Relaxed point defects in Ba2ZnO3 (C2/c)

Each is one defect in a periodic cell, named by the atoms that it adds and removes. Nearby atoms may have rearranged, and its site needn't be the most stable one. Unless it was free, the lattice is the bulk crystal's, which may come from another functional.

One interstitial As atom (AsBa24O36Zn12, charge -3), relaxed in r2SCAN:
73
Lattice="-8.7738 -5.6872 -0.0266 -8.7738 5.6872 -0.0266 0.7608 0 -12.5618" pbc="T T T"
O -9.186 -1.194 -12.312
O -3.698 -1.18 -12.178
O -6.762 4.479 -12.168
Ba -12.814 -1.264 -11.866
Ba -6.503 -1.312 -11.681
Ba -9.657 4.377 -11.437
O -3.801 2.019 -11.272
O -8.969 1.807 -11.018
O -6.475 -3.88 -10.942
Ba -9.614 -3.354 -10.654
Zn -3.677 0.07 -10.657
Ba -12.586 2.111 -10.68
Zn -9.22 -0.095 -10.642
Ba -6.474 2.204 -10.638
Zn -15.48 -0.095 -10.547
O -7.973 -1.192 -9.478
As -11.126 -0.586 -9.459
O -5.229 -0.149 -9.506
O -11.143 3.591 -9.46
O -14.276 -1.19 -9.433
O -2.34 0.638 -9.447
O -8.248 5.496 -9.368
Zn -6.779 -0.093 -8.363
Zn -13.028 -0.099 -8.267
Ba -7.012 -3.486 -8.244
Zn -1.031 0.071 -8.206
Ba -9.687 2.122 -8.232
Ba -3.85 2.322 -8.242
O -13.29 1.802 -7.89
O -7.027 1.807 -7.94
O -9.685 -3.67 -7.619
Ba -3.835 -1.313 -7.446
Ba -6.976 4.367 -7.202
Ba -9.447 -1.262 -7.05
O -6.722 -1.212 -6.719
O -9.798 4.508 -6.712
O -13.064 -1.199 -6.602
O -4.091 1.032 -5.875
O -7.096 -4.712 -5.788
O -10.01 1.055 -5.761
Ba -12.765 1.1 -5.401
Ba -9.813 -4.588 -5.259
Ba -6.876 1.077 -5.349
O -3.728 -2.058 -4.605
O -9.469 -2.019 -4.498
O -6.766 3.592 -4.539
Ba -12.841 -2.451 -4.411
Ba -6.828 -2.471 -4.405
Ba -9.889 3.286 -4.4
Zn -3.983 -0.142 -4.314
Zn -15.709 -0.165 -4.234
Zn -9.848 -0.107 -4.184
O -11.51 -0.215 -3.177
O -5.672 -0.117 -3.248
O -14.437 0.984 -3.215
O -2.738 0.914 -3.15
O -8.586 0.986 -3.137
O -8.577 5.567 -3.077
Zn -13.171 -0.107 -2.169
Zn -7.315 -0.162 -2.118
Zn -1.493 -0.145 -1.986
Ba -10.176 -2.447 -1.944
Ba -4.358 -2.404 -1.927
O -13.549 -2.019 -1.857
Ba -7.422 3.216 -1.917
O -7.477 -2.093 -1.783
O -10.523 3.629 -1.721
Ba -4.435 1.102 -1.064
Ba -7.376 -4.609 -0.977
Ba -10.253 1.102 -0.948
O -13.011 1.056 -0.592
O -10.155 -4.654 -0.454
O -7.151 0.977 -0.537

One interstitial As atom (AsBa24O36Zn12, charge -1), loosely relaxed in r2SCAN:
73
Lattice="-8.7738 -5.6872 -0.0266 -8.7738 5.6872 -0.0266 0.7608 0 -12.5618" pbc="T T T"
O -11.22 -3.071 -12.18
O -3.823 -1.305 -12.15
O -9.289 -0.952 -12.138
O -6.7 4.57 -12.09
Ba -12.564 -0.979 -11.694
Ba -6.575 -1.128 -11.634
Ba -9.571 4.572 -11.646
O -6.299 -3.74 -10.852
O -9.308 2 -10.879
As -3.446 1.948 -10.766
Ba -9.221 -3.269 -10.634
Ba -12.418 2.272 -10.628
Ba -6.705 2.385 -10.627
Zn -3.664 -0.313 -10.463
Zn -15.417 0.042 -10.513
Zn -9.499 0.063 -10.502
O -14.154 -0.968 -9.362
O -8.222 -1.007 -9.372
O 0.471 -0.009 -9.406
O -11.155 0.056 -9.427
O -2.374 -1.289 -9.334
O -5.274 -0.107 -9.337
Zn -12.8 0.024 -8.331
Zn -6.93 0.02 -8.293
Zn -1.192 0.032 -8.342
Ba -9.869 2.305 -8.193
Ba -6.89 -3.337 -8.142
O -10.145 -3.771 -7.856
O -13.076 1.945 -7.935
O -7.176 1.944 -7.935
Ba -4.163 2.385 -7.936
Ba -9.889 -1.211 -7.24
Ba -3.995 -1.193 -7.171
Ba -7.046 4.541 -7.225
O -12.625 -1.083 -6.69
O -6.819 -1.132 -6.676
O -9.77 4.562 -6.726
O -7.089 -4.568 -5.851
O -10.017 1.096 -5.844
O -4.186 1.107 -5.738
Ba -9.918 -4.525 -5.307
Ba -12.812 1.194 -5.35
Ba -6.996 1.176 -5.31
O -9.683 -1.973 -4.581
O -3.709 -1.948 -4.583
O -6.662 3.739 -4.636
Ba -9.892 3.341 -4.374
Ba -7.061 -2.356 -4.324
Ba -12.793 -2.304 -4.314
Zn -15.705 -0.035 -4.273
Zn -9.91 -0.06 -4.226
Zn -4.058 -0.061 -4.181
O -5.787 -0.117 -3.218
O -11.553 0.022 -3.162
O -14.471 1.117 -3.215
O -8.648 1.078 -3.179
O -8.597 5.634 -3.214
O -2.798 1.023 -3.067
Zn -13.209 0.02 -2.131
Zn -7.442 -0.046 -2.09
Zn -1.428 -0.004 -2.033
Ba -4.376 -2.356 -1.946
Ba -7.398 3.406 -1.915
O -13.63 -1.859 -1.814
Ba -10.363 -2.379 -1.711
O -7.661 -1.948 -1.682
O -10.526 3.774 -1.704
Ba -4.622 1.102 -1.087
Ba -10.252 1.222 -0.966
Ba -7.27 -4.471 -0.949
O -9.765 -4.639 -0.475
O -7.3 1.135 -0.501
O -13.009 1.171 -0.532

One interstitial As atom (AsBa24O36Zn12, charge +1), loosely relaxed in r2SCAN:
73
Lattice="-8.7738 -5.6872 -0.0266 -8.7738 5.6872 -0.0266 0.7608 0 -12.5618" pbc="T T T"
O -9.75 -1.055 -12.2
O -3.724 -1.08 -12.124
O -6.737 4.605 -12.122
Ba -9.552 4.602 -11.705
Ba -12.401 -1.157 -11.643
Ba -6.337 -1.05 -11.644
Ba -8.762 -3.25 -11.161
O -9.21 1.978 -10.951
O -6.147 -3.742 -10.933
O -2.535 1.514 -10.896
Ba -12.346 2.283 -10.684
Ba -6.703 2.406 -10.652
Zn -9.487 0.026 -10.556
Zn -15.326 0.053 -10.542
Zn -3.586 -0.107 -10.396
O -8.103 -0.97 -9.537
O -11.128 0.164 -9.457
O -8.259 -5.43 -9.441
As -11.119 -3.102 -9.447
O -2.354 -1.296 -9.433
O -14.151 -0.972 -9.379
O -5.224 0.257 -9.447
Zn -1.119 -0.115 -8.465
Zn -12.768 0.024 -8.358
Zn -6.93 0.055 -8.372
Ba -6.782 -3.279 -8.234
Ba -9.915 2.283 -8.232
O -2.205 1.481 -7.966
O -7.343 1.946 -7.954
O -13.049 1.977 -7.965
Ba -4.726 2.439 -7.726
Ba -9.854 -1.145 -7.268
Ba -3.933 -1.08 -7.182
Ba -7.143 4.641 -7.242
O -6.751 -1.08 -6.765
O -9.755 4.601 -6.764
O -12.508 -1.053 -6.711
O -7.156 -4.5 -5.888
O -9.972 1.081 -5.863
O -4.305 1.112 -5.652
Ba -9.948 -4.487 -5.373
Ba -12.77 1.202 -5.384
Ba -7.021 1.156 -5.283
O -9.537 -1.937 -4.663
O -6.643 3.751 -4.702
O -3.715 -1.927 -4.586
Ba -6.923 -2.32 -4.392
Ba -9.888 3.345 -4.411
Ba -12.828 -2.286 -4.33
Zn -15.71 -0.017 -4.325
Zn -9.868 -0.031 -4.246
Zn -4.032 -0.039 -4.134
O -8.613 5.621 -3.309
O -11.51 -0.02 -3.176
O -14.428 1.033 -3.232
O -2.735 1.12 -3.153
O -8.591 1.033 -3.119
O -5.632 -0.069 -3.013
Zn -1.443 -0.04 -2.166
Zn -13.151 -0.032 -2.103
Ba -10.198 -2.285 -2.019
Zn -7.311 -0.02 -2.026
Ba -4.36 -2.347 -1.918
Ba -7.312 3.366 -1.935
O -13.48 -1.937 -1.689
O -10.529 3.757 -1.74
O -7.607 -1.939 -1.624
Ba -7.222 -4.534 -1.043
Ba -10.254 1.195 -0.968
Ba -4.297 1.209 -0.956
O -9.952 -4.578 -0.672
O -13.048 1.079 -0.486
O -7.096 1.184 -0.437

One interstitial As atom (AsBa24O36Zn12, charge +3), relaxed in r2SCAN:
73
Lattice="-8.7738 -5.6872 -0.0266 -8.7738 5.6872 -0.0266 0.7608 0 -12.5618" pbc="T T T"
O -9.864 -1.147 -12.197
O -3.626 -0.937 -12.062
O -6.803 4.607 -12.114
Ba -12.591 -1.096 -11.794
Ba -9.536 4.577 -11.709
Ba -6.198 -1.009 -11.621
Ba -8.451 -3.259 -11.457
O -5.975 -3.802 -10.956
Ba -12.246 2.381 -10.764
O -9.466 1.74 -10.748
Zn -9.454 -0.192 -10.564
Ba -6.784 2.373 -10.646
Zn -15.33 0.045 -10.539
O -3.417 2.083 -10.436
Zn -3.567 0.054 -10.345
As -10.722 -2.926 -9.682
O -8.256 -5.252 -9.513
O -8.127 -1.106 -9.488
O -11.227 -1.236 -9.352
O -2.302 -1.089 -9.417
O -14.202 -1.043 -9.391
O -5.251 0.062 -9.368
Zn -1.064 0.07 -8.45
Ba -6.682 -3.307 -8.263
Zn -12.822 -0.137 -8.331
Zn -6.954 0.015 -8.34
O -12.712 1.785 -8.156
O -10.692 -3.717 -8.072
Ba -9.912 2.372 -8.131
O -7.3 1.923 -7.958
Ba -4.585 2.407 -7.933
Ba -3.945 -1.128 -7.183
Ba -7.102 4.615 -7.199
Ba -9.728 -1.133 -7.061
O -9.756 4.716 -6.809
O -12.652 -1.098 -6.651
O -6.795 -1.13 -6.74
O -7.103 -4.501 -5.92
O -9.956 1.137 -5.815
O -4.278 1.102 -5.781
Ba -12.724 1.195 -5.383
Ba -9.93 -4.43 -5.349
Ba -7.002 1.161 -5.279
O -6.78 3.767 -4.67
O -9.493 -1.897 -4.606
O -3.71 -1.905 -4.608
Ba -12.927 -2.307 -4.363
Ba -6.896 -2.336 -4.373
Ba -9.858 3.401 -4.396
Zn -15.729 0.014 -4.327
Zn -9.836 0.021 -4.188
Zn -4.055 -0.007 -4.196
O -14.395 1.064 -3.284
O -8.603 -5.573 -3.224
O -11.493 -0.068 -3.184
O -2.756 1.108 -3.191
O -8.579 1.057 -3.078
O -5.641 -0.029 -3.02
Zn -13.128 0.002 -2.164
Ba -10.242 -2.316 -2.08
Zn -1.48 -0.03 -2.149
Ba -4.292 -2.268 -1.965
Zn -7.323 -0.04 -2.006
Ba -7.395 3.344 -1.942
O -13.566 -1.877 -1.728
O -10.467 3.737 -1.743
O -7.626 -1.961 -1.537
Ba -7.107 -4.551 -1.138
Ba -10.27 1.138 -0.953
Ba -4.325 1.276 -0.987
O -10.312 -4.632 -0.569
O -13.035 1.161 -0.566
O -7.175 1.169 -0.391

One interstitial As atom (AsBa24O36Zn12, charge -2, atomic moments summing to 0.6 μB), loosely relaxed in r2SCAN:
73
Lattice="-8.7738 -5.6872 -0.0266 -8.7738 5.6872 -0.0266 0.7608 0 -12.5618" pbc="T T T"
O -3.655 -1.146 -12.074
O -9.998 -1.027 -12.117
O -6.721 4.517 -12.078
Ba -12.474 -1.187 -11.653
Ba -6.38 -1.122 -11.58
Ba -9.467 4.445 -11.638
Ba -9.412 -3.321 -10.896
O -9.191 1.904 -10.888
O -3.36 1.959 -10.885
O -6.047 -3.858 -10.741
Ba -12.34 2.296 -10.677
Ba -6.546 2.342 -10.668
Zn -15.304 -0.033 -10.508
Zn -9.539 0 -10.535
Zn -3.54 0.045 -10.492
O -8.183 -1.06 -9.529
O -14.037 -1.115 -9.405
O -2.323 -1.077 -9.405
O -11.138 0.074 -9.362
O -5.179 0.092 -9.363
O -8.194 5.665 -9.447
Zn -6.924 0.046 -8.457
Zn -1.065 0.056 -8.355
Ba -6.951 -3.383 -8.328
Zn -12.811 0.039 -8.338
Ba -9.848 2.349 -8.244
Ba -3.916 2.364 -8.24
O -7.265 1.945 -8.057
O -10.065 -3.718 -8.025
O -13.082 1.951 -7.927
Ba -9.83 -1.169 -7.296
Ba -3.981 -1.162 -7.256
Ba -6.936 4.485 -7.278
O -6.804 -1.087 -6.886
O -9.774 4.58 -6.764
O -12.674 -1.114 -6.728
O -7.187 -4.657 -5.96
O -9.986 1.138 -5.896
O -4.096 1.129 -5.936
Ba -7.037 1.209 -5.481
Ba -9.893 -4.472 -5.365
Ba -12.659 1.127 -5.363
Ba -6.757 -2.464 -4.787
O -9.609 -1.908 -4.762
O -6.75 3.755 -4.736
O -3.945 -1.851 -4.574
Ba -12.937 -2.407 -4.379
Ba -9.876 3.404 -4.397
Zn -15.739 -0.028 -4.324
Zn -9.762 -0.034 -4.233
Zn -4.131 0.074 -4.23
O -14.34 0.897 -3.301
O -5.595 1.047 -3.292
O -8.612 1.317 -3.289
O -2.7 0.959 -3.196
O -8.585 5.624 -3.173
O -11.406 0.06 -3.146
Zn -7.158 0.396 -2.268
Zn -1.46 -0.101 -2.063
Zn -13.059 -0.033 -2.096
As -7.318 -1.846 -1.978
Ba -7.234 3.414 -2.01
Ba -10.394 -2.429 -1.944
Ba -4.19 -2.442 -1.9
O -13.377 -1.918 -1.692
O -10.376 3.65 -1.715
Ba -10.051 1.087 -0.961
Ba -7.21 -4.657 -0.925
Ba -4.354 1.155 -0.914
O -13.05 1.125 -0.494
O -7.193 1.297 -0.462
O -1.716 0.897 -0.428
O -8.583 -2.728 -0.262

One interstitial As atom (AsBa24O36Zn12, atomic moments summing to 0.6 μB), loosely relaxed in r2SCAN:
73
Lattice="-8.7738 -5.6872 -0.0266 -8.7738 5.6872 -0.0266 0.7608 0 -12.5618" pbc="T T T"
O -9.915 -1.054 -12.136
O -3.75 -1.128 -12.102
O -6.72 4.531 -12.08
Ba -12.444 -1.2 -11.644
Ba -9.477 4.488 -11.644
Ba -6.397 -1.08 -11.458
Ba -9.402 -3.319 -10.866
O -9.214 1.921 -10.903
O -3.319 1.96 -10.904
O -6.135 -3.796 -10.829
Ba -12.35 2.304 -10.69
Ba -6.589 2.372 -10.626
Zn -15.293 0 -10.508
Zn -9.528 0.008 -10.535
Zn -3.548 0.059 -10.504
O -8.171 -1.031 -9.498
O -16.957 -0.005 -9.486
O -14.036 -1.091 -9.42
O -2.322 -1.058 -9.434
O -11.122 0.045 -9.382
O -5.198 0.11 -9.382
Zn -12.789 0.038 -8.354
Zn -6.908 0.06 -8.393
Zn -1.053 0.067 -8.366
Ba -6.93 -3.383 -8.301
Ba -3.915 2.363 -8.257
Ba -9.843 2.349 -8.237
O -10.072 -3.709 -8.024
O -7.254 1.947 -7.996
O -13.063 1.955 -7.973
Ba -9.801 -1.17 -7.283
Ba -3.953 -1.156 -7.282
Ba -6.939 4.495 -7.267
O -12.613 -1.12 -6.75
O -6.771 -1.112 -6.849
O -9.735 4.61 -6.774
O -7.128 -4.611 -5.931
O -9.95 1.122 -5.876
O -4.198 1.146 -5.893
Ba -9.833 -4.449 -5.367
Ba -12.651 1.15 -5.393
Ba -6.985 1.188 -5.425
Ba -6.695 -2.404 -4.703
O -3.775 -1.922 -4.655
O -6.689 3.746 -4.668
O -9.448 -1.893 -4.628
Ba -12.909 -2.339 -4.484
Ba -9.849 3.417 -4.433
Zn -15.711 -0.014 -4.313
Zn -4.045 0.001 -4.286
Zn -9.766 -0.003 -4.227
O -14.344 0.973 -3.291
O -11.426 0.011 -3.171
O -5.7 0 -3.191
O -2.76 1.037 -3.213
O -8.593 1.336 -3.241
O -8.572 5.675 -3.163
Zn -13.091 -0.026 -2.13
Zn -1.466 -0.025 -2.084
Zn -7.32 0.379 -2.145
Ba -10.608 -2.384 -1.976
Ba -4.234 -2.366 -1.971
Ba -7.328 3.444 -1.974
As -7.54 -1.903 -1.872
O -13.431 -1.933 -1.751
O -10.443 3.721 -1.739
Ba -15.894 0.967 -0.943
Ba -10.179 1.144 -0.949
Ba -4.401 1.137 -0.938
O -8.464 -2.627 -0.547
O -13.038 1.129 -0.523
O -1.677 0.991 -0.444
O -7.159 1.276 -0.433

One interstitial As atom (AsBa24O36Zn12, charge +2, atomic moments summing to 0.7 μB), loosely relaxed in r2SCAN:
73
Lattice="-8.7738 -5.6872 -0.0266 -8.7738 5.6872 -0.0266 0.7608 0 -12.5618" pbc="T T T"
O -9.764 -1.097 -12.186
O -3.707 -1.05 -12.11
O -6.739 4.605 -12.129
Ba -12.434 -1.111 -11.713
Ba -9.542 4.554 -11.716
Ba -6.335 -1.051 -11.65
Ba -8.723 -3.278 -11.173
O -6.145 -3.754 -10.946
O -9.219 1.941 -10.941
O -2.69 1.647 -10.805
Ba -12.347 2.27 -10.682
Ba -6.717 2.399 -10.668
Zn -15.315 0.039 -10.542
Zn -9.494 -0.012 -10.549
Zn -3.603 -0.122 -10.384
O -8.262 -5.409 -9.46
O -8.122 -1.03 -9.514
O -11.129 0.145 -9.458
As -11.12 -3.01 -9.45
O -2.355 -1.274 -9.432
O -14.136 -1.03 -9.399
O -5.223 0.271 -9.426
Zn -1.106 -0.125 -8.475
Zn -12.762 -0.013 -8.365
Zn -6.943 0.038 -8.37
Ba -6.769 -3.288 -8.22
Ba -9.911 2.271 -8.234
O -2.043 1.627 -8.048
O -13.039 1.941 -7.973
O -7.339 1.932 -7.941
Ba -4.758 2.409 -7.723
Ba -9.822 -1.107 -7.197
Ba -3.942 -1.13 -7.172
Ba -7.149 4.639 -7.237
O -6.749 -1.083 -6.757
O -9.774 4.634 -6.776
O -12.494 -1.096 -6.728
O -7.158 -4.508 -5.891
O -9.971 1.1 -5.845
O -4.255 1.104 -5.693
Ba -9.927 -4.472 -5.351
Ba -12.767 1.176 -5.384
Ba -7.026 1.152 -5.259
O -6.647 3.752 -4.721
O -9.53 -1.921 -4.649
O -3.723 -1.934 -4.591
Ba -6.919 -2.328 -4.378
Ba -9.891 3.357 -4.403
Ba -12.832 -2.289 -4.334
Zn -15.71 -0.019 -4.325
Zn -9.866 -0.016 -4.223
Zn -4.024 -0.038 -4.148
O -8.61 5.644 -3.288
O -11.511 -0.033 -3.176
O -14.427 1.044 -3.247
O -2.736 1.114 -3.152
O -8.592 1.042 -3.105
O -5.636 -0.046 -3.036
Zn -1.45 -0.039 -2.152
Zn -13.155 -0.017 -2.128
Ba -10.189 -2.289 -2.021
Zn -7.31 -0.022 -2.026
Ba -4.354 -2.331 -1.922
Ba -7.327 3.358 -1.948
O -13.49 -1.923 -1.704
O -10.521 3.753 -1.735
O -7.6 -1.937 -1.603
Ba -7.22 -4.535 -1.066
Ba -10.253 1.175 -0.968
Ba -4.317 1.214 -0.975
O -10.003 -4.584 -0.633
O -13.051 1.098 -0.507
O -7.088 1.178 -0.435
